Relaxed structures: I41/amd Sn(101) on P6/mmm ZrB2(11-20)

5 cells of Sn(101) on 5 of ZrB2(11-20), with [10-1] along [1-101]; the film is strained by +2.1% and −1.9% in the plane and +0.5% along its normal. The learned potential PET-MAD placed the film on the substrate, for up to three pairs of terminations. DFT then relaxed up to 6 Å on each side of the interface, with the rest of the substrate held and the rest of the film rigid, and the same atoms of each slab alone.

The interface (B80Sn50Zr40), relaxed in r2SCAN+rVV10:
170
Lattice="3.5471 5.4812 0 -14.1885 5.4812 0 0 0 38.4" pbc="T T F"
Zr -7.094 2.74 6.844
Zr -3.547 2.74 6.844
Zr 0 2.74 6.844
Zr -10.642 8.221 6.844
Zr -7.094 8.221 6.844
B -1.774 0.854 6.978
B -8.867 4.626 6.977
B -5.32 4.626 6.977
B -1.773 4.626 6.977
B 1.774 4.626 6.977
B -12.416 6.335 6.978
B -8.869 6.335 6.978
B -5.321 6.335 6.978
B -1.774 6.335 6.978
B -8.867 10.107 6.977
B -1.773 1.835 8.441
B -8.866 3.645 8.442
B -5.319 3.645 8.442
B -1.772 3.645 8.442
B 1.775 3.645 8.442
B -12.415 7.316 8.441
B -8.868 7.316 8.441
B -5.32 7.316 8.441
B -1.773 7.316 8.441
B -8.866 9.126 8.442
Zr 0.001 0 8.456
Zr -10.64 5.481 8.456
Zr -7.093 5.481 8.456
Zr -3.546 5.481 8.456
Zr 0.001 5.481 8.456
Zr -7.094 2.741 10.031
Zr -3.547 2.741 10.031
Zr 0 2.741 10.031
B -8.867 4.567 10.05
B -5.32 4.567 10.05
B -1.773 4.567 10.05
B 1.774 4.567 10.05
Zr -10.641 8.222 10.031
Zr -7.094 8.222 10.031
B -8.867 10.048 10.05
B -1.774 0.915 10.05
B -12.415 6.396 10.05
B -8.868 6.396 10.05
B -5.321 6.396 10.05
B -1.774 6.396 10.05
Zr 0 0 11.622
B -1.774 1.827 11.622
B -8.868 3.654 11.622
B -5.321 3.654 11.622
B -1.774 3.654 11.622
B 1.774 3.654 11.622
Zr -10.641 5.481 11.622
Zr -7.094 5.481 11.622
Zr -3.547 5.481 11.622
Zr 0 5.481 11.622
B -12.415 7.308 11.622
B -8.868 7.308 11.622
B -5.321 7.308 11.622
B -1.774 7.308 11.622
B -8.868 9.135 11.622
B -1.771 0.912 13.203
Zr -7.094 2.741 13.207
Zr -3.548 2.739 13.207
Zr -0.003 2.741 13.201
B -8.868 4.571 13.206
B -5.323 4.568 13.209
B -1.776 4.567 13.207
B 1.772 4.569 13.2
B -12.414 6.396 13.2
B -8.865 6.396 13.207
B -5.319 6.395 13.208
B -1.773 6.393 13.207
Zr -10.639 8.223 13.202
Zr -7.093 8.225 13.207
B -8.87 10.052 13.204
Zr -0.001 0.002 14.791
B -1.774 1.824 14.783
B -8.865 3.662 14.787
B -5.322 3.655 14.791
B -1.776 3.651 14.788
B 1.773 3.657 14.772
Zr -10.641 5.485 14.789
Zr -7.095 5.488 14.792
Zr -3.546 5.476 14.792
Zr -0.001 5.48 14.79
B -12.416 7.309 14.772
B -8.865 7.315 14.788
B -5.319 7.309 14.79
B -1.776 7.302 14.789
B -8.868 9.141 14.783
B -1.769 0.898 16.384
Zr -7.093 2.742 16.386
Zr -3.545 2.728 16.397
Zr -0.002 2.737 16.367
B -8.866 4.596 16.386
B -5.33 4.579 16.394
B -1.78 4.571 16.4
B 1.781 4.589 16.371
B -12.425 6.379 16.369
B -8.86 6.395 16.4
B -5.311 6.384 16.392
B -1.775 6.37 16.389
Zr -10.641 8.231 16.369
Zr -7.098 8.238 16.396
B -8.874 10.07 16.384
B -8.866 3.626 17.846
B 1.779 3.634 17.832
B -12.423 7.335 17.828
B -5.301 7.376 17.847
B -1.792 1.848 17.87
B -5.344 3.591 17.858
B -1.801 3.592 17.896
B -1.776 7.338 17.859
B -8.842 7.375 17.899
B -8.852 9.119 17.869
Zr -0.001 0.006 18.035
Zr -10.642 5.502 17.959
Zr -7.085 5.501 17.993
Zr -3.555 5.463 17.992
Zr 0.001 5.469 17.965
Sn 0.186 2.802 19.561
Sn -10.831 8.17 19.558
Sn -5.672 4.029 20.239
Sn -8.969 4.268 20.202
Sn -1.67 6.677 20.223
Sn -4.977 6.932 20.211
Sn -2.033 0.846 20.383
Sn -2.668 3.776 20.377
Sn -7.969 7.216 20.366
Sn -8.593 10.134 20.35
Sn -8.684 5.742 22.922
Sn 0.493 3.4 23.075
Sn -2.088 4.996 23.101
Sn -4.595 6.685 23.197
Sn -9.502 9.967 23.191
Sn -1.175 0.944 23.329
Sn -6.132 4.172 23.314
Sn -4.009 2.006 23.392
Sn -11.087 7.473 23.363
Sn -6.764 8.769 23.625
Sn -2.908 3.721 25.76
Sn 1.348 4.817 25.76
Sn -12.131 5.913 25.76
Sn -7.874 7.009 25.76
Sn -3.618 8.106 25.76
Sn -0.268 2.314 26.323
Sn -9.49 4.507 26.323
Sn -5.234 5.603 26.323
Sn -0.977 6.699 26.323
Sn -10.2 8.892 26.323
Sn -1.346 0.661 28.732
Sn -6.312 3.95 28.732
Sn -2.056 5.046 28.732
Sn -11.278 7.239 28.732
Sn -7.022 8.335 28.732
Sn -3.708 2.487 29.034
Sn 0.549 3.583 29.034
Sn -8.674 5.776 29.034
Sn -4.417 6.872 29.034
Sn -9.383 10.161 29.034
Sn -0.467 2.002 31.434
Sn -9.69 4.194 31.434
Sn -5.433 5.29 31.434
Sn -1.176 6.387 31.434
Sn -10.399 8.579 31.434
Sn -7.075 2.752 31.675
Sn -2.819 3.848 31.675
Sn 1.438 4.944 31.675
Sn -12.041 6.04 31.675
Sn -7.785 7.137 31.675

The strained slab of I41/amd Sn(101) alone (Sn50), relaxed in r2SCAN+rVV10:
50
Lattice="3.5471 5.4812 0 -14.1885 5.4812 0 0 0 25.6" pbc="T T F"
Sn -0.419 2.116 7.311
Sn -9.642 4.309 7.312
Sn -5.385 5.405 7.311
Sn -1.128 6.501 7.312
Sn -10.351 8.693 7.311
Sn -7.001 2.912 7.426
Sn -2.745 4.008 7.427
Sn 1.512 5.104 7.427
Sn -11.967 6.201 7.427
Sn -7.71 7.297 7.427
Sn -3.725 2.466 9.844
Sn 0.531 3.562 9.843
Sn -8.691 5.756 9.843
Sn -4.435 6.852 9.843
Sn -9.401 10.14 9.843
Sn -1.132 1.002 10.195
Sn -6.098 4.291 10.195
Sn -1.841 5.388 10.196
Sn -11.064 7.58 10.196
Sn -6.807 8.677 10.196
Sn -2.917 3.75 12.513
Sn 1.34 4.847 12.513
Sn -12.139 5.943 12.513
Sn -7.883 7.039 12.513
Sn -3.626 8.135 12.513
Sn -0.276 2.344 13.076
Sn -9.499 4.537 13.076
Sn -5.242 5.633 13.076
Sn -0.986 6.729 13.076
Sn -10.208 8.922 13.076
Sn -1.355 0.691 15.486
Sn -6.321 3.98 15.486
Sn -2.064 5.076 15.486
Sn -11.287 7.268 15.486
Sn -7.03 8.365 15.486
Sn -3.716 2.517 15.788
Sn 0.54 3.613 15.788
Sn -8.682 5.806 15.788
Sn -4.426 6.902 15.788
Sn -9.392 10.191 15.788
Sn -0.475 2.032 18.188
Sn -9.698 4.224 18.188
Sn -5.441 5.32 18.188
Sn -1.185 6.416 18.188
Sn -10.407 8.609 18.188
Sn -7.084 2.781 18.428
Sn -2.827 3.878 18.428
Sn 1.429 4.974 18.428
Sn -12.05 6.07 18.428
Sn -7.793 7.167 18.428
